Relaxed point defects in Mg3Sn3Al2Ga8P16 (Pmn21)

Each is one defect in a periodic cell, named by the atoms that it adds and removes. Nearby atoms may have rearranged, and its site needn't be the most stable one. Unless it was free, the lattice is the bulk crystal's, which may come from another functional.

One interstitial Ga atom (Al8Ga33Mg12P64Sn12, charge +2, atomic moments summing to 0.6 μB), loosely relaxed in r2SCAN:
129
Lattice="-7.889 0 6.493 -7.889 0 -6.493 0 -27.4649 0" pbc="T T T"
Mg -7.891 -8.091 -6.49
Ga -7.892 -23.866 -5.412
P -9.816 -25.018 -4.157
P -5.968 -25.017 -4.157
P -9.912 -18.074 -4.123
P -5.87 -18.074 -4.123
P -7.89 -14.816 -4.09
P -9.854 -11.546 -4.094
P -5.927 -11.546 -4.094
P -9.867 -4.571 -4.132
P -5.915 -4.57 -4.132
P -7.892 -21.724 -3.992
P -7.89 -8.222 -3.983
P -7.891 -1.262 -3.977
Ga -9.852 -15.868 -3.254
Ga -5.929 -15.869 -3.254
Ga -7.891 -12.609 -3.255
Sn -7.892 -26.377 -3.171
Ga -9.91 -22.81 -3.173
Ga -5.875 -22.809 -3.172
Mg -11.846 -19.347 -3.227
Mg -3.936 -19.348 -3.227
Sn -7.891 -19.202 -3.249
Ga -9.876 -9.341 -3.244
Ga -5.904 -9.341 -3.244
Sn -7.89 -5.813 -3.244
Al -9.862 -2.404 -3.248
Al -5.92 -2.404 -3.248
P -13.791 -15.888 -0.85
P -9.87 -15.909 -0.851
P -5.91 -15.909 -0.851
P -1.99 -15.889 -0.851
P -13.84 -9.373 -0.879
P -9.831 -9.372 -0.88
P -5.949 -9.372 -0.88
P -1.941 -9.373 -0.879
P -9.827 -2.468 -0.89
P -5.957 -2.468 -0.89
P -13.828 -2.444 -0.889
P -1.956 -2.443 -0.889
P -11.747 -26.339 -0.76
P -4.037 -26.339 -0.761
P -13.816 -22.952 -0.81
P -1.968 -22.951 -0.81
P -9.862 -22.923 -0.834
P -5.922 -22.923 -0.833
P -11.83 -12.631 -0.841
P -7.89 -12.616 -0.843
P -3.95 -12.63 -0.841
P -7.892 -26.199 -0.679
P -11.842 -19.245 -0.72
P -7.89 -19.241 -0.737
P -3.939 -19.245 -0.72
P -11.835 -5.775 -0.738
P -3.946 -5.775 -0.738
P -7.89 -5.705 -0.735
Al -13.662 -25.214 -0.077
Al -2.123 -25.214 -0.077
Al -9.866 -25.118 0.024
Al -5.919 -25.118 0.024
Sn -11.825 -21.645 0.042
Mg -7.892 -21.634 0.029
Sn -3.958 -21.645 0.041
Ga -13.799 -18.07 0.009
Ga -9.848 -18.106 -0.004
Ga -5.932 -18.105 -0.004
Ga -1.981 -18.07 0.009
Ga -11.829 -14.822 -0.013
Ga -7.89 -14.832 -0.009
Ga -3.951 -14.821 -0.013
Ga -13.791 -11.556 -0.005
Ga -9.874 -11.554 -0.005
Ga -5.906 -11.554 -0.005
Ga -1.988 -11.557 -0.006
Sn -11.836 -8.194 0.013
Sn -3.944 -8.194 0.013
Mg -7.89 -8.102 0.009
Ga -9.872 -4.655 0.006
Ga -5.909 -4.654 0.006
Ga -13.794 -4.642 0.004
Ga -1.988 -4.641 0.005
Sn -11.817 -1.305 -0.005
Sn -3.967 -1.305 -0.005
Mg -7.892 -1.19 0.023
Mg -0.003 -1.176 -0.002
P -9.883 -25.028 2.392
P -5.901 -25.029 2.392
P -9.905 -18.07 2.359
P -5.878 -18.071 2.359
P -11.832 -14.833 2.398
P -7.89 -14.809 2.404
P -3.948 -14.833 2.398
P -9.856 -11.546 2.4
P -5.924 -11.546 2.4
P -9.864 -4.552 2.363
P -5.918 -4.552 2.363
P -11.834 -8.23 2.521
P -7.89 -8.218 2.516
P -3.946 -8.23 2.521
P -11.844 -1.299 2.503
P -3.939 -1.299 2.504
P -7.891 -1.214 2.545
P -11.802 -21.767 2.558
P -3.982 -21.767 2.558
P -7.891 -21.672 2.557
Mg -11.836 -26.358 3.205
Mg -3.948 -26.358 3.205
Sn -7.892 -26.275 3.237
Sn -7.891 -19.215 3.23
Ga -9.848 -15.872 3.236
Ga -5.932 -15.872 3.236
Ga -11.837 -12.605 3.24
Ga -7.89 -12.605 3.239
Ga -3.944 -12.605 3.24
Ga -5.903 -9.341 3.25
Mg -11.83 -5.826 3.241
Sn -7.891 -5.803 3.248
Mg -3.952 -5.826 3.241
Al -9.859 -2.377 3.244
Al -5.923 -2.377 3.244
Ga -9.82 -22.846 3.281
Ga -5.963 -22.847 3.281
Ga -9.877 -9.341 3.25
P -7.89 -19.108 5.734
P -7.889 -12.611 5.651
P -7.892 -26.164 5.78
P -7.891 -5.686 5.756
Mg -7.892 -21.45 6.36
Ga -7.89 -14.826 6.484

One interstitial Al atom (Al9Ga32Mg12P64Sn12, charge +3), relaxed in r2SCAN:
129
Lattice="-7.889 0 6.493 -7.889 0 -6.493 0 -27.4649 0" pbc="T T T"
Al -7.893 -23.87 -5.476
P -9.726 -24.97 -4.195
P -6.06 -24.971 -4.195
P -9.921 -18.071 -4.131
P -5.862 -18.071 -4.131
P -7.89 -14.809 -4.097
P -9.854 -11.543 -4.099
P -5.926 -11.543 -4.099
P -9.866 -4.575 -4.137
P -5.915 -4.576 -4.137
P -7.892 -21.792 -4.002
P -7.89 -8.225 -3.989
P -7.891 -1.277 -3.976
Sn -7.891 -19.18 -3.285
Ga -9.849 -15.85 -3.257
Ga -5.931 -15.85 -3.258
Ga -7.89 -12.596 -3.258
Mg -11.853 -19.332 -3.219
Mg -3.929 -19.332 -3.219
Ga -9.878 -9.337 -3.247
Ga -5.902 -9.337 -3.247
Sn -7.891 -5.824 -3.246
Al -9.871 -2.42 -3.248
Al -5.912 -2.421 -3.248
Sn -7.893 -26.416 -3.144
Ga -9.913 -22.801 -3.126
Ga -5.871 -22.802 -3.127
P -13.787 -15.877 -0.862
P -9.87 -15.912 -0.858
P -5.91 -15.912 -0.859
P -1.993 -15.877 -0.861
P -13.84 -9.373 -0.884
P -9.831 -9.372 -0.884
P -5.95 -9.372 -0.885
P -1.94 -9.374 -0.883
P -9.817 -2.478 -0.891
P -5.966 -2.478 -0.891
P -13.831 -2.444 -0.89
P -1.952 -2.443 -0.89
P -11.715 -26.36 -0.781
P -4.07 -26.36 -0.781
P -9.888 -22.925 -0.796
P -5.896 -22.926 -0.797
P -7.891 -19.272 -0.771
P -11.829 -12.627 -0.848
P -7.89 -12.615 -0.847
P -3.951 -12.626 -0.848
P -7.892 -26.196 -0.659
P -13.856 -22.996 -0.748
P -1.927 -22.996 -0.748
P -11.852 -19.256 -0.714
P -3.93 -19.257 -0.714
P -11.837 -5.778 -0.743
P -3.944 -5.778 -0.743
P -7.89 -5.714 -0.737
Al -13.616 -25.26 -0.086
Al -2.169 -25.26 -0.086
Al -9.866 -25.121 0.045
Al -5.918 -25.122 0.045
Mg -7.891 -21.642 0.049
Ga -9.841 -18.108 -0.024
Ga -5.941 -18.108 -0.025
Ga -13.791 -18.044 0.004
Ga -1.991 -18.044 0.005
Ga -11.826 -14.813 -0.019
Ga -7.89 -14.828 -0.014
Ga -3.954 -14.812 -0.019
Ga -13.79 -11.556 -0.009
Ga -9.875 -11.553 -0.009
Ga -5.905 -11.553 -0.009
Ga -1.989 -11.557 -0.01
Sn -11.836 -8.204 0.008
Sn -3.944 -8.204 0.008
Mg -7.89 -8.115 0.007
Mg -0.001 -8.102 -0.002
Ga -13.796 -4.657 0
Ga -9.872 -4.675 0.004
Ga -5.908 -4.674 0.004
Ga -1.985 -4.656 0.001
Sn -11.811 -1.337 -0.009
Sn -3.972 -1.338 -0.009
Mg -7.892 -1.204 0.042
Mg -0.002 -1.181 0.003
Sn -11.848 -21.637 0.09
Sn -3.936 -21.638 0.09
P -9.906 -18.068 2.34
P -5.876 -18.068 2.339
P -9.887 -25.021 2.414
P -5.898 -25.022 2.414
P -11.832 -14.83 2.391
P -7.89 -14.804 2.396
P -3.948 -14.831 2.391
P -9.855 -11.543 2.395
P -5.925 -11.543 2.395
P -9.864 -4.546 2.359
P -5.917 -4.546 2.359
P -11.834 -8.232 2.515
P -7.89 -8.214 2.513
P -3.946 -8.232 2.515
P -11.849 -1.285 2.498
P -3.933 -1.285 2.498
P -11.801 -21.769 2.608
P -3.983 -21.769 2.608
P -7.892 -21.657 2.586
P -7.891 -1.207 2.566
Mg -11.868 -26.344 3.169
Sn -7.893 -26.275 3.246
Mg -3.917 -26.344 3.169
Sn -7.891 -19.183 3.224
Ga -9.847 -15.861 3.224
Ga -5.933 -15.861 3.224
Ga -11.837 -12.593 3.235
Ga -7.89 -12.594 3.234
Ga -3.943 -12.594 3.235
Ga -9.877 -9.336 3.247
Ga -5.902 -9.336 3.247
Mg -11.827 -5.833 3.235
Sn -7.89 -5.802 3.244
Mg -3.954 -5.833 3.235
Al -9.867 -2.379 3.246
Al -5.914 -2.379 3.246
Ga -9.799 -22.846 3.306
Ga -5.985 -22.847 3.307
P -7.889 -12.609 5.646
P -7.891 -19.07 5.727
P -7.893 -26.115 5.814
P -7.891 -5.691 5.752
Mg -7.891 -21.388 6.333
Ga -7.89 -14.817 6.477

One interstitial Al atom (Al9Ga32Mg12P64Sn12, charge +1), relaxed in r2SCAN:
129
Lattice="-7.889 0 6.493 -7.889 0 -6.493 0 -27.4649 0" pbc="T T T"
Mg -7.89 -8.058 -6.48
Al -7.889 -3.411 -5.552
P -9.804 -4.518 -4.2
P -5.978 -4.518 -4.2
P -9.886 -25.022 -4.128
P -5.893 -25.023 -4.128
P -9.892 -18.092 -4.121
P -5.887 -18.092 -4.121
P -7.89 -14.83 -4.085
P -9.855 -11.562 -4.09
P -5.924 -11.561 -4.089
P -7.891 -1.28 -4.094
P -7.889 -21.693 -3.983
P -7.89 -8.242 -3.971
Sn -7.89 -26.24 -3.261
Ga -7.89 -12.636 -3.253
Mg -11.84 -26.292 -3.236
Mg -3.939 -26.292 -3.235
Ga -9.848 -22.831 -3.241
Ga -5.931 -22.831 -3.241
Mg -11.834 -19.368 -3.241
Mg -3.945 -19.367 -3.24
Sn -7.889 -19.277 -3.233
Ga -9.847 -15.907 -3.249
Ga -5.932 -15.907 -3.249
Ga -9.881 -9.368 -3.239
Ga -5.899 -9.367 -3.238
Sn -7.891 -5.86 -3.169
Al -9.882 -2.333 -3.227
Al -5.899 -2.334 -3.227
P -13.786 -22.885 -0.88
P -9.857 -22.915 -0.885
P -5.923 -22.915 -0.884
P -1.993 -22.885 -0.88
P -13.845 -9.367 -0.864
P -9.804 -9.415 -0.873
P -5.976 -9.415 -0.873
P -1.935 -9.367 -0.864
P -9.827 -2.427 -0.867
P -5.954 -2.427 -0.867
P -13.802 -15.92 -0.841
P -9.871 -15.92 -0.842
P -5.909 -15.921 -0.841
P -1.977 -15.92 -0.841
P -7.89 -12.652 -0.84
P -11.837 -12.649 -0.837
P -3.943 -12.649 -0.837
P -11.656 -5.856 -0.792
P -4.124 -5.855 -0.792
P -13.869 -2.438 -0.787
P -1.912 -2.438 -0.786
P -11.837 -26.268 -0.713
P -3.942 -26.268 -0.713
P -7.89 -26.179 -0.73
P -11.829 -19.237 -0.732
P -7.889 -19.241 -0.721
P -3.949 -19.238 -0.732
P -7.891 -5.714 -0.663
Ga -13.571 -4.737 -0.121
Ga -2.209 -4.737 -0.12
Al -13.755 -25.052 0.009
Al -9.875 -25.099 -0.012
Al -5.905 -25.099 -0.012
Al -2.024 -25.052 0.009
Mg -7.89 -21.655 -0.004
Sn -11.816 -21.649 0.001
Sn -3.963 -21.649 0.001
Ga -13.822 -18.129 0.006
Ga -9.846 -18.125 0.006
Ga -5.933 -18.126 0.006
Ga -1.957 -18.128 0.006
Ga -11.837 -14.856 -0.006
Ga -7.89 -14.869 -0.003
Ga -3.942 -14.856 -0.006
Ga -13.795 -11.575 -0.002
Ga -9.867 -11.602 -0.004
Ga -5.913 -11.602 -0.004
Ga -1.985 -11.575 -0.003
Sn -11.803 -8.26 0.011
Sn -3.977 -8.259 0.011
Mg -7.89 -8.126 0.049
Ga -9.823 -4.598 0.047
Ga -5.958 -4.598 0.046
Sn -11.816 -1.207 0.038
Sn -3.965 -1.206 0.038
Mg -7.89 -1.118 0.045
P -9.892 -25.007 2.348
P -5.888 -25.007 2.348
P -9.891 -18.092 2.373
P -5.888 -18.092 2.373
P -11.833 -14.852 2.408
P -3.947 -14.853 2.408
P -7.889 -14.825 2.411
P -9.855 -11.553 2.405
P -5.925 -11.553 2.405
P -9.875 -4.525 2.413
P -5.907 -4.526 2.412
P -11.837 -21.767 2.511
P -3.942 -21.768 2.511
P -7.89 -21.694 2.513
P -11.836 -8.236 2.518
P -3.944 -8.236 2.517
P -7.89 -8.206 2.56
P -11.803 -1.276 2.564
P -3.978 -1.276 2.564
P -7.89 -1.169 2.58
Sn -7.89 -26.173 3.216
Ga -9.845 -15.907 3.244
Ga -5.934 -15.907 3.245
Ga -11.833 -12.634 3.241
Ga -7.89 -12.627 3.241
Ga -3.946 -12.634 3.24
Mg -11.873 -5.821 3.177
Mg -3.908 -5.822 3.177
Ga -9.855 -22.823 3.253
Ga -5.924 -22.823 3.253
Sn -7.89 -19.277 3.261
Ga -9.88 -9.353 3.262
Ga -5.9 -9.353 3.262
Sn -7.891 -5.783 3.271
Al -9.822 -2.336 3.304
Al -5.959 -2.337 3.304
P -7.89 -25.982 5.713
P -7.89 -12.62 5.654
P -7.89 -19.243 5.772
P -7.89 -5.608 5.808
Mg -7.89 -0.871 6.34
Mg -7.889 -21.656 6.487
Ga -7.89 -14.851 6.488

One interstitial Al atom (Al9Ga32Mg12P64Sn12, charge +2, atomic moments summing to 0.5 μB), relaxed in r2SCAN:
129
Lattice="-7.889 0 6.493 -7.889 0 -6.493 0 -27.4649 0" pbc="T T T"
Al -7.892 -23.884 -5.461
P -9.78 -24.999 -4.183
P -6.003 -24.998 -4.183
P -9.911 -18.079 -4.122
P -5.87 -18.079 -4.123
P -7.89 -14.812 -4.094
P -9.855 -11.544 -4.098
P -5.926 -11.544 -4.098
P -9.868 -4.575 -4.134
P -5.914 -4.575 -4.134
P -7.892 -21.766 -4.039
P -7.89 -8.223 -3.989
P -7.891 -1.269 -3.973
Sn -7.891 -19.226 -3.26
Ga -9.848 -15.869 -3.256
Ga -5.932 -15.869 -3.257
Ga -7.891 -12.604 -3.259
Sn -7.892 -26.385 -3.162
Ga -9.907 -22.805 -3.173
Ga -5.877 -22.805 -3.172
Mg -11.85 -19.342 -3.221
Mg -3.932 -19.341 -3.221
Ga -9.876 -9.339 -3.248
Ga -5.904 -9.339 -3.248
Sn -7.891 -5.816 -3.248
Al -9.865 -2.41 -3.249
Al -5.917 -2.41 -3.249
P -13.786 -15.88 -0.855
P -9.871 -15.909 -0.854
P -5.91 -15.909 -0.854
P -1.995 -15.879 -0.854
P -13.84 -9.373 -0.883
P -9.831 -9.37 -0.884
P -5.95 -9.371 -0.884
P -1.941 -9.373 -0.883
P -9.823 -2.475 -0.89
P -5.959 -2.475 -0.891
P -13.828 -2.444 -0.887
P -1.956 -2.444 -0.887
P -11.723 -26.349 -0.768
P -4.061 -26.349 -0.768
P -13.853 -22.965 -0.758
P -1.93 -22.966 -0.757
P -9.861 -22.926 -0.831
P -5.922 -22.926 -0.83
P -11.829 -12.627 -0.846
P -7.89 -12.614 -0.847
P -3.952 -12.625 -0.846
P -7.892 -26.206 -0.667
P -11.846 -19.254 -0.714
P -3.936 -19.253 -0.713
P -7.891 -19.249 -0.74
P -11.835 -5.776 -0.741
P -3.945 -5.777 -0.741
P -7.89 -5.713 -0.738
Al -13.632 -25.236 -0.081
Al -2.151 -25.237 -0.081
Al -9.858 -25.116 0.039
Al -5.926 -25.116 0.039
Mg -7.892 -21.636 0.046
Ga -13.791 -18.057 0.011
Ga -9.846 -18.108 -0.01
Ga -5.936 -18.108 -0.011
Ga -1.991 -18.056 0.012
Ga -11.826 -14.816 -0.016
Ga -7.89 -14.832 -0.013
Ga -3.954 -14.815 -0.016
Ga -13.791 -11.557 -0.01
Ga -9.874 -11.553 -0.01
Ga -5.906 -11.553 -0.01
Ga -1.989 -11.557 -0.01
Sn -11.836 -8.197 0.005
Sn -3.944 -8.197 0.005
Mg -7.89 -8.109 0.005
Ga -9.87 -4.663 0.004
Ga -5.91 -4.664 0.004
Ga -13.794 -4.648 0.002
Ga -1.987 -4.647 0.002
Sn -11.813 -1.314 -0.004
Sn -3.971 -1.313 -0.005
Mg -7.891 -1.199 0.034
Mg -0.003 -1.176 0.002
Sn -11.828 -21.656 0.063
Sn -3.954 -21.655 0.062
P -9.884 -25.024 2.411
P -5.9 -25.024 2.411
P -9.905 -18.066 2.353
P -5.877 -18.066 2.353
P -11.836 -14.829 2.395
P -7.891 -14.808 2.4
P -3.944 -14.829 2.395
P -9.855 -11.542 2.395
P -5.926 -11.542 2.396
P -9.866 -4.552 2.361
P -5.915 -4.551 2.361
P -11.834 -8.233 2.513
P -7.89 -8.214 2.512
P -3.946 -8.233 2.513
P -11.843 -1.295 2.504
P -3.939 -1.295 2.504
P -11.794 -21.768 2.584
P -3.99 -21.768 2.584
P -7.892 -21.668 2.579
P -7.891 -1.209 2.558
Mg -11.862 -26.345 3.188
Mg -3.921 -26.345 3.188
Sn -7.891 -19.202 3.229
Ga -9.852 -15.866 3.231
Ga -5.929 -15.866 3.23
Ga -11.836 -12.6 3.235
Ga -7.891 -12.601 3.234
Ga -3.945 -12.6 3.235
Ga -9.877 -9.337 3.246
Ga -5.904 -9.337 3.246
Mg -11.829 -5.831 3.237
Sn -7.89 -5.799 3.244
Mg -3.952 -5.832 3.237
Al -9.86 -2.378 3.246
Al -5.922 -2.378 3.247
Sn -7.892 -26.27 3.256
Ga -9.81 -22.846 3.313
Ga -5.974 -22.846 3.314
P -7.89 -12.609 5.646
P -7.891 -19.068 5.726
P -7.891 -26.144 5.811
P -7.891 -5.689 5.753
Mg -7.891 -21.395 6.349
Ga -7.89 -14.824 6.479
Mg -7.89 -8.097 6.489

One interstitial Sn atom (Al8Ga32Mg12P64Sn13, charge +2), relaxed in r2SCAN:
129
Lattice="-7.889 0 6.493 -7.889 0 -6.493 0 -27.4649 0" pbc="T T T"
Mg -7.89 -8.12 -6.472
Sn -7.892 -3.364 -5.529
P -9.896 -24.994 -4.132
P -5.884 -24.995 -4.132
P -9.893 -18.092 -4.125
P -5.887 -18.092 -4.125
P -7.89 -14.838 -4.085
P -9.852 -11.58 -4.093
P -5.927 -11.58 -4.093
P -9.886 -4.559 -4.119
P -5.894 -4.559 -4.119
P -7.89 -21.681 -3.989
P -7.89 -8.267 -3.968
P -7.891 -1.151 -3.981
Ga -9.848 -15.91 -3.251
Ga -5.931 -15.91 -3.251
Ga -7.889 -12.651 -3.25
Mg -11.843 -26.267 -3.235
Mg -3.937 -26.267 -3.235
Sn -7.89 -26.126 -3.233
Ga -9.852 -22.794 -3.244
Ga -5.928 -22.795 -3.244
Mg -11.834 -19.355 -3.24
Mg -3.945 -19.355 -3.24
Sn -7.89 -19.264 -3.234
Ga -9.883 -9.399 -3.234
Ga -5.897 -9.399 -3.234
Sn -7.89 -5.897 -3.173
Al -9.9 -2.311 -3.185
Al -5.881 -2.31 -3.186
P -13.786 -22.865 -0.885
P -9.858 -22.893 -0.89
P -5.922 -22.892 -0.89
P -1.993 -22.865 -0.884
P -13.844 -9.394 -0.87
P -9.801 -9.43 -0.873
P -5.98 -9.43 -0.873
P -1.936 -9.394 -0.869
P -13.801 -15.92 -0.846
P -9.869 -15.921 -0.846
P -5.909 -15.921 -0.847
P -1.979 -15.921 -0.846
P -11.836 -12.662 -0.837
P -7.89 -12.661 -0.84
P -3.943 -12.662 -0.837
P -11.664 -5.889 -0.776
P -4.117 -5.889 -0.777
P -13.781 -2.44 -0.844
P -9.836 -2.424 -0.838
P -5.945 -2.424 -0.839
P -1.999 -2.44 -0.845
P -11.837 -26.238 -0.717
P -7.89 -26.16 -0.723
P -3.943 -26.238 -0.717
P -11.829 -19.223 -0.736
P -7.89 -19.23 -0.726
P -3.95 -19.223 -0.736
P -7.89 -5.71 -0.677
Ga -13.546 -4.765 -0.102
Ga -2.234 -4.767 -0.105
Al -9.875 -25.063 -0.011
Al -5.905 -25.063 -0.011
Al -13.76 -25.022 0.003
Al -2.02 -25.022 0.004
Sn -11.818 -21.625 -0.002
Mg -7.89 -21.634 -0.006
Sn -3.962 -21.625 -0.002
Ga -13.823 -18.122 0.005
Ga -9.844 -18.119 0.005
Ga -5.935 -18.119 0.005
Ga -1.956 -18.122 0.005
Ga -11.836 -14.868 -0.005
Ga -7.889 -14.879 -0.003
Ga -3.943 -14.868 -0.005
Ga -13.798 -11.604 -0.005
Ga -9.867 -11.623 -0.003
Ga -5.912 -11.623 -0.003
Ga -1.982 -11.604 -0.005
Sn -11.807 -8.306 0.019
Sn -3.974 -8.306 0.019
Mg -7.89 -8.136 0.036
Ga -9.832 -4.609 0.041
Ga -5.948 -4.609 0.04
Sn -11.799 -1.159 0.045
Sn -3.982 -1.159 0.045
Mg -7.89 -1.103 0.039
P -9.896 -24.99 2.345
P -5.885 -24.99 2.345
P -9.892 -18.091 2.368
P -5.887 -18.091 2.368
P -11.834 -14.858 2.407
P -3.945 -14.858 2.407
P -7.89 -14.837 2.408
P -9.851 -11.573 2.403
P -5.928 -11.573 2.403
P -9.871 -4.534 2.402
P -5.91 -4.534 2.402
P -11.832 -21.754 2.505
P -3.947 -21.754 2.505
P -7.89 -21.684 2.509
P -11.836 -8.275 2.519
P -3.944 -8.275 2.519
P -7.89 -8.233 2.544
P -11.806 -1.254 2.558
P -3.974 -1.254 2.558
P -7.89 -1.153 2.578
Sn -7.89 -26.146 3.204
Ga -5.927 -22.801 3.25
Ga -9.847 -15.91 3.242
Ga -5.932 -15.909 3.242
Ga -11.833 -12.646 3.243
Ga -7.89 -12.647 3.241
Ga -3.946 -12.647 3.243
Mg -11.8 -5.89 3.21
Mg -3.981 -5.89 3.211
Sn -7.89 -5.814 3.231
Ga -9.852 -22.801 3.25
Sn -7.889 -19.266 3.259
Ga -9.879 -9.385 3.259
Ga -5.902 -9.385 3.258
Al -9.826 -2.335 3.254
Al -5.954 -2.335 3.254
P -7.89 -25.96 5.703
P -7.89 -12.641 5.651
P -7.889 -19.231 5.767
P -7.891 -5.684 5.769
Mg -7.89 -0.833 6.302
Mg -7.889 -21.634 6.483
Ga -7.89 -14.868 6.49

One interstitial Sn atom (Al8Ga32Mg12P64Sn13, charge +1, atomic moments summing to 0.5 μB), relaxed in r2SCAN:
129
Lattice="-7.889 0 6.493 -7.889 0 -6.493 0 -27.4649 0" pbc="T T T"
Mg -7.89 -8.094 -6.463
Sn -7.891 -3.439 -5.54
P -9.927 -4.55 -4.153
P -5.854 -4.55 -4.153
P -9.893 -24.984 -4.129
P -5.886 -24.984 -4.129
P -9.892 -18.089 -4.123
P -5.887 -18.089 -4.123
P -7.89 -14.838 -4.085
P -9.854 -11.579 -4.089
P -5.925 -11.579 -4.09
P -7.89 -21.677 -3.985
P -7.89 -8.278 -3.964
P -7.89 -1.167 -4.007
Ga -7.89 -12.648 -3.251
Mg -11.838 -26.259 -3.229
Mg -3.942 -26.258 -3.229
Sn -7.89 -26.154 -3.234
Ga -9.854 -22.799 -3.243
Ga -5.925 -22.799 -3.243
Mg -11.836 -19.352 -3.239
Mg -3.944 -19.352 -3.239
Sn -7.89 -19.267 -3.235
Ga -9.848 -15.908 -3.249
Ga -5.931 -15.908 -3.25
Ga -9.877 -9.392 -3.234
Ga -5.903 -9.392 -3.234
Sn -7.89 -5.874 -3.202
Al -9.897 -2.32 -3.21
Al -5.884 -2.32 -3.21
P -13.793 -22.868 -0.882
P -9.857 -22.89 -0.888
P -5.923 -22.89 -0.888
P -1.987 -22.868 -0.882
P -13.845 -9.382 -0.865
P -9.796 -9.435 -0.871
P -5.984 -9.435 -0.872
P -1.936 -9.382 -0.865
P -9.833 -2.423 -0.855
P -5.947 -2.422 -0.855
P -13.802 -15.918 -0.843
P -9.872 -15.922 -0.844
P -5.908 -15.921 -0.844
P -1.977 -15.919 -0.843
P -11.837 -12.659 -0.837
P -7.89 -12.664 -0.838
P -3.943 -12.659 -0.836
P -11.599 -5.893 -0.792
P -4.182 -5.894 -0.793
P -13.768 -2.469 -0.845
P -2.012 -2.469 -0.845
P -11.835 -26.232 -0.71
P -7.89 -26.152 -0.711
P -3.944 -26.233 -0.71
P -11.831 -19.227 -0.733
P -7.889 -19.228 -0.724
P -3.948 -19.227 -0.733
P -7.89 -5.706 -0.688
Ga -13.506 -4.811 -0.132
Ga -2.274 -4.812 -0.132
Al -9.875 -25.067 -0.005
Al -5.904 -25.067 -0.005
Al -13.762 -25.034 0.008
Al -2.017 -25.034 0.008
Sn -11.82 -21.636 0.001
Mg -7.89 -21.635 -0.004
Sn -3.959 -21.635 0.001
Ga -13.822 -18.122 0.006
Ga -9.847 -18.121 0.006
Ga -5.932 -18.121 0.006
Ga -1.957 -18.122 0.005
Ga -11.838 -14.861 -0.004
Ga -7.89 -14.877 -0.003
Ga -3.942 -14.861 -0.004
Ga -13.795 -11.588 -0.003
Ga -9.866 -11.617 -0.002
Ga -5.914 -11.617 -0.002
Ga -1.985 -11.588 -0.002
Sn -11.796 -8.288 0.015
Sn -3.984 -8.288 0.015
Mg -7.89 -8.118 0.034
Ga -9.812 -4.602 0.041
Ga -5.968 -4.602 0.041
Sn -11.802 -1.17 0.044
Sn -3.979 -1.171 0.044
Mg -7.89 -1.106 0.035
P -9.892 -24.987 2.352
P -5.887 -24.986 2.352
P -9.89 -18.088 2.37
P -5.889 -18.088 2.371
P -11.833 -14.857 2.409
P -3.946 -14.857 2.409
P -7.89 -14.836 2.41
P -9.851 -11.57 2.406
P -5.928 -11.57 2.406
P -9.883 -4.53 2.399
P -5.898 -4.53 2.399
P -11.83 -21.745 2.509
P -7.89 -21.681 2.511
P -3.949 -21.744 2.509
P -11.833 -8.279 2.518
P -3.947 -8.278 2.518
P -7.89 -8.222 2.547
P -11.808 -1.233 2.561
P -7.89 -1.165 2.581
P -3.972 -1.234 2.561
Sn -7.89 -26.161 3.21
Ga -9.846 -15.908 3.244
Ga -5.933 -15.908 3.244
Ga -11.832 -12.642 3.242
Ga -7.89 -12.641 3.241
Ga -3.947 -12.642 3.241
Mg -11.804 -5.888 3.207
Mg -3.977 -5.888 3.208
Ga -9.853 -22.803 3.253
Ga -5.926 -22.803 3.252
Sn -7.89 -19.269 3.259
Ga -9.868 -9.373 3.26
Ga -5.912 -9.373 3.261
Sn -7.89 -5.784 3.268
Al -9.841 -2.337 3.262
Al -5.939 -2.337 3.261
P -7.89 -25.993 5.714
P -7.89 -12.63 5.653
P -7.89 -19.23 5.769
P -7.89 -5.658 5.818
Mg -7.89 -0.889 6.298
Mg -7.89 -21.636 6.488
Ga -7.89 -14.855 6.489
